Relaxed structures: Cmc21 Si2N2O(110) on I4/mmm Ba2ZrO4(110)

3 cells of Si2N2O(110) on 2 of Ba2ZrO4(110), with [1-12] along [1-1-1]; the film is strained by +3.9% and +0.8% in the plane and −1.9% along its normal. The learned potential PET-MAD placed the film on the substrate, for up to three pairs of terminations. DFT then relaxed up to 6 Å on each side of the interface, with the rest of the substrate held and the rest of the film rigid, and the same atoms of each slab alone.

The interface (28 Ba, 48 N, 80 O, 48 Si and 14 Zr atoms), relaxed in r2SCAN+rVV10:
218
Lattice="2.9569 6.7154 0 -8.8706 6.7154 0 0 0 51.2" pbc="T T F"
O -4.885 6.72 6.565
O 1.029 6.72 6.565
O 0.184 2.02 7.598
Ba -6.04 4.666 7.641
O -2.772 4.699 7.586
Ba -0.126 4.666 7.641
Zr -3.233 6.717 7.607
Zr 2.681 6.717 7.607
O -2.773 8.736 7.598
Ba -6.041 8.771 7.645
Ba -0.127 8.771 7.645
O -5.729 11.415 7.586
O -7.26 6.716 8.986
O -1.346 6.716 8.986
O -4.276 6.713 9.283
O 1.638 6.713 9.283
Ba 0.011 1.976 10.603
O -5.917 4.588 10.55
O -0.003 4.588 10.55
Ba -2.942 4.741 10.604
Zr -5.942 6.715 10.558
Zr -0.029 6.715 10.558
Ba -2.946 8.691 10.603
O -5.91 8.842 10.55
O 0.004 8.842 10.55
Ba -5.899 11.457 10.604
O -7.392 6.715 12.067
O -4.435 6.715 12.067
O -1.478 6.715 12.067
O 1.478 6.715 12.067
Zr 0 0 13.546
O 0 2.119 13.546
O -2.957 4.597 13.546
Ba -5.914 4.733 13.546
Ba 0 4.733 13.546
Zr -2.957 6.715 13.546
Ba -5.914 8.698 13.546
Ba 0 8.698 13.546
O -2.957 8.834 13.546
O -5.914 11.312 13.546
O -7.392 6.715 15.024
O -4.435 6.715 15.024
O -1.478 6.715 15.024
O 1.478 6.715 15.024
Ba 0 1.982 16.503
O -5.914 4.597 16.503
O 0 4.597 16.503
Ba -2.957 4.733 16.503
Zr -5.914 6.715 16.503
Zr 0 6.715 16.503
Ba -2.957 8.698 16.503
O -5.914 8.834 16.503
O 0 8.834 16.503
Ba -5.914 11.448 16.503
O -7.392 6.715 17.981
O -4.435 6.715 17.981
O -1.478 6.715 17.981
O 1.478 6.715 17.981
Zr 0 0 19.459
O 0 2.119 19.459
O -2.957 4.597 19.459
Ba -5.914 4.733 19.459
Ba 0 4.733 19.459
Zr -2.957 6.715 19.459
Ba -5.914 8.698 19.459
Ba 0 8.698 19.459
O -2.957 8.834 19.459
O -5.914 11.312 19.459
O -7.392 6.715 20.938
O -4.435 6.715 20.938
O -1.478 6.715 20.938
O 1.478 6.715 20.938
O -5.981 4.562 22.217
Ba -2.899 4.738 22.189
O -2.778 2.126 22.258
O 0.097 4.636 22.258
Ba -3.091 8.699 22.275
Ba 0.012 2.045 22.428
Zr 0.03 6.701 22.423
Ba -5.983 11.436 22.428
Zr -6.007 6.591 22.484
O -5.966 8.74 22.524
O -4.372 6.56 23.753
O -1.421 7.034 23.785
O 1.492 6.703 24.068
O -7.39 6.36 24.234
O -2.392 4.765 24.784
Ba -0.542 9.235 24.822
O -3.068 8.809 25.037
O 0.583 2.062 25.14
Zr -2.95 6.647 25.075
Ba -5.743 8.595 25.398
Zr -0.225 0.331 25.576
Ba -3.224 11.274 25.965
Ba -0.264 4.281 26.21
O -1.757 1.984 26.318
O -5.927 11.457 26.34
O -4.407 6.636 26.529
N -4.715 9.507 27.749
N -2.722 4.919 27.75
N 2.243 7.03 27.788
Si -1.778 1.621 27.897
Si -5.78 10.789 27.87
Si -3.84 6.137 27.99
O 1.533 3.619 28.321
O -0.379 8 28.342
O -5.338 5.666 28.512
N -1.056 2.937 28.83
N -3.067 7.437 28.864
N -5.03 11.898 28.982
Si -2.028 4.368 29.183
Si -4.012 8.882 29.15
Si -5.93 13.33 29.264
Si -1.426 7.299 29.436
Si 0.572 2.845 29.456
Si -6.385 5.019 29.584
N -0.947 5.653 29.763
N -7.846 7.926 29.791
N -2.956 10.104 29.849
O -5.179 8.477 30.246
O -3.185 3.976 30.285
O 1.726 6.308 30.331
Si 0.422 5.458 30.834
Si -6.466 7.691 30.84
Si -1.545 9.894 30.842
N 0.729 3.753 30.916
N -1.242 8.194 30.913
N -6.208 5.99 30.98
N -4.893 3.869 32.381
N 0.015 6.098 32.384
N -6.864 8.361 32.379
Si 0.942 2.995 32.462
Si -5.954 5.224 32.49
Si -1.03 7.463 32.462
O -0.535 2.54 33.005
O -2.506 7.017 33.005
O -4.477 11.494 33.005
N 1.7 4.166 33.512
N -5.199 6.404 33.512
N -0.271 8.643 33.512
Si -4.138 3.364 33.849
Si 0.79 5.602 33.849
Si -6.109 7.84 33.849
Si -1.577 1.831 34.049
Si -3.549 6.308 34.049
Si -5.52 10.784 34.049
N -3.107 4.664 34.38
N 1.821 6.903 34.38
N -5.078 9.141 34.38
O -0.421 5.274 34.901
O -7.321 7.512 34.901
O -2.393 9.751 34.901
Si -1.733 4.446 35.43
Si -8.633 6.684 35.43
Si -3.705 8.923 35.43
N -1.45 2.745 35.515
N -3.421 7.222 35.515
N -5.392 11.699 35.515
N -0.199 0.629 36.962
N -2.171 5.106 36.962
N -4.142 9.583 36.962
Si -1.254 1.99 37.05
Si -3.226 6.467 37.05
Si -5.197 10.944 37.05
O -4.707 6.017 37.586
O 0.221 8.256 37.586
O -6.678 10.494 37.586
N -0.5 3.166 38.094
N -2.471 7.643 38.094
N -4.443 12.12 38.094
Si -1.41 4.602 38.43
Si -8.309 6.841 38.43
Si -3.381 9.079 38.43
Si 1.15 3.07 38.63
Si -5.749 5.308 38.63
Si -0.821 7.546 38.63
N -0.379 5.903 38.962
N -7.279 8.142 38.962
N -2.351 10.38 38.962
O -2.622 4.274 39.483
O 2.306 6.513 39.483
O -4.593 8.751 39.483
Si -3.928 3.441 40.006
Si 1 5.68 40.006
Si -5.899 7.918 40.006
N 1.297 3.986 40.092
N -5.602 6.224 40.092
N -0.674 8.463 40.092
N -4.356 4.098 41.544
N 0.572 6.337 41.544
N -6.327 8.575 41.544
Si -5.427 5.455 41.626
Si -0.499 7.694 41.626
Si -7.398 9.932 41.626
O -0.022 2.73 42.082
O -1.993 7.207 42.082
O -3.964 11.684 42.082
N -2.706 2.149 42.693
N -4.678 6.626 42.693
N -6.649 11.103 42.693
Si -3.577 3.611 43.002
Si 1.351 5.849 43.002
Si -5.549 8.088 43.002
Si -1.031 2.103 43.257
Si -3.002 6.58 43.257
Si -4.973 11.057 43.257
N -0.578 0.443 43.52
N -2.549 4.92 43.52
N -4.52 9.397 43.52
O 0.097 5.657 44.082
O -6.802 7.895 44.082
O -1.874 10.134 44.082
Si -1.045 4.533 44.183
Si -7.945 6.771 44.183
Si -3.017 9.01 44.183
N -0.802 3.014 44.636
N -2.774 7.492 44.636
N -4.745 11.968 44.636

The strained slab of Cmc21 Si2N2O(110) alone (48 N, 24 O and 48 Si atoms), relaxed in r2SCAN+rVV10:
120
Lattice="2.9569 6.7154 0 -8.8706 6.7154 0 0 0 30.24" pbc="T T F"
N -2.807 4.844 6.723
N 2.121 7.083 6.723
N -4.779 9.321 6.723
Si -1.79 1.576 7.16
Si -3.761 6.053 7.161
Si -5.732 10.53 7.161
O 1.544 3.685 7.283
O -5.356 5.924 7.283
O -0.427 8.162 7.283
N -1.062 2.951 7.819
N -3.033 7.428 7.819
N -5.005 11.905 7.819
Si -1.983 4.404 8.099
Si -3.955 8.88 8.099
Si -5.926 13.357 8.099
Si 0.587 2.845 8.358
Si -6.312 5.084 8.358
Si -1.384 7.322 8.358
N -0.892 5.692 8.658
N -7.791 7.93 8.658
N -2.863 10.169 8.658
O -3.1 4.028 9.279
O 1.828 6.266 9.279
O -5.071 8.505 9.279
Si 0.475 5.465 9.733
Si -6.424 7.703 9.733
Si -1.496 9.941 9.733
N 0.744 3.752 9.817
N -6.155 5.99 9.817
N -1.227 8.229 9.817
N -4.898 3.873 11.269
N 0.03 6.112 11.269
N -6.869 8.35 11.269
Si 0.95 2.994 11.358
Si -5.949 5.233 11.358
Si -1.021 7.471 11.358
O -0.527 2.547 11.89
O -2.499 7.024 11.89
O -4.47 11.501 11.89
N 1.708 4.173 12.397
N -5.191 6.411 12.397
N -0.263 8.65 12.397
Si -4.13 3.371 12.733
Si 0.798 5.609 12.733
Si -6.101 7.848 12.733
Si -1.57 1.838 12.934
Si -3.541 6.315 12.934
Si -5.512 10.792 12.934
N -3.099 4.672 13.265
N 1.829 6.91 13.265
N -5.071 9.149 13.265
O -0.414 5.281 13.786
O -7.313 7.52 13.786
O -2.385 9.758 13.786
Si -1.726 4.453 14.315
Si -8.625 6.692 14.315
Si -3.697 8.93 14.315
N -1.442 2.752 14.4
N -3.413 7.229 14.4
N -5.385 11.706 14.4
N -0.192 0.636 15.847
N -2.163 5.113 15.847
N -4.135 9.59 15.847
Si -1.247 1.997 15.935
Si -3.218 6.474 15.935
Si -5.189 10.951 15.935
O -4.699 6.024 16.471
O 0.229 8.263 16.471
O -6.67 10.502 16.471
N -0.493 3.173 16.979
N -2.464 7.65 16.979
N -4.435 12.127 16.979
Si -1.403 4.61 17.315
Si -8.302 6.848 17.315
Si -3.374 9.087 17.315
Si 1.158 3.077 17.515
Si -5.742 5.315 17.515
Si -0.813 7.554 17.515
N -0.372 5.911 17.846
N -7.271 8.149 17.846
N -2.343 10.387 17.846
O -2.614 4.282 18.367
O 2.314 6.52 18.367
O -4.586 8.759 18.367
Si -3.921 3.449 18.891
Si 1.008 5.687 18.891
Si -5.892 7.926 18.891
N 1.305 3.993 18.976
N -5.594 6.232 18.976
N -0.666 8.47 18.976
N -4.349 4.106 20.428
N 0.579 6.344 20.428
N -6.32 8.583 20.428
Si -5.419 5.463 20.511
Si -0.491 7.701 20.511
Si -7.391 9.94 20.511
O -0.014 2.737 20.967
O -1.986 7.214 20.967
O -3.957 11.691 20.967
N -2.699 2.156 21.577
N -4.67 6.633 21.577
N -6.641 11.111 21.577
Si -3.57 3.618 21.886
Si 1.358 5.857 21.886
Si -5.541 8.095 21.886
Si -1.023 2.111 22.142
Si -2.994 6.588 22.142
Si -4.966 11.065 22.142
N -0.57 0.45 22.405
N -2.541 4.927 22.405
N -4.513 9.404 22.405
O 0.105 5.664 22.967
O -6.795 7.903 22.967
O -1.867 10.141 22.967
Si -1.038 4.54 23.068
Si -7.937 6.779 23.068
Si -3.009 9.017 23.068
N -0.795 3.022 23.521
N -2.766 7.499 23.521
N -4.737 11.976 23.521
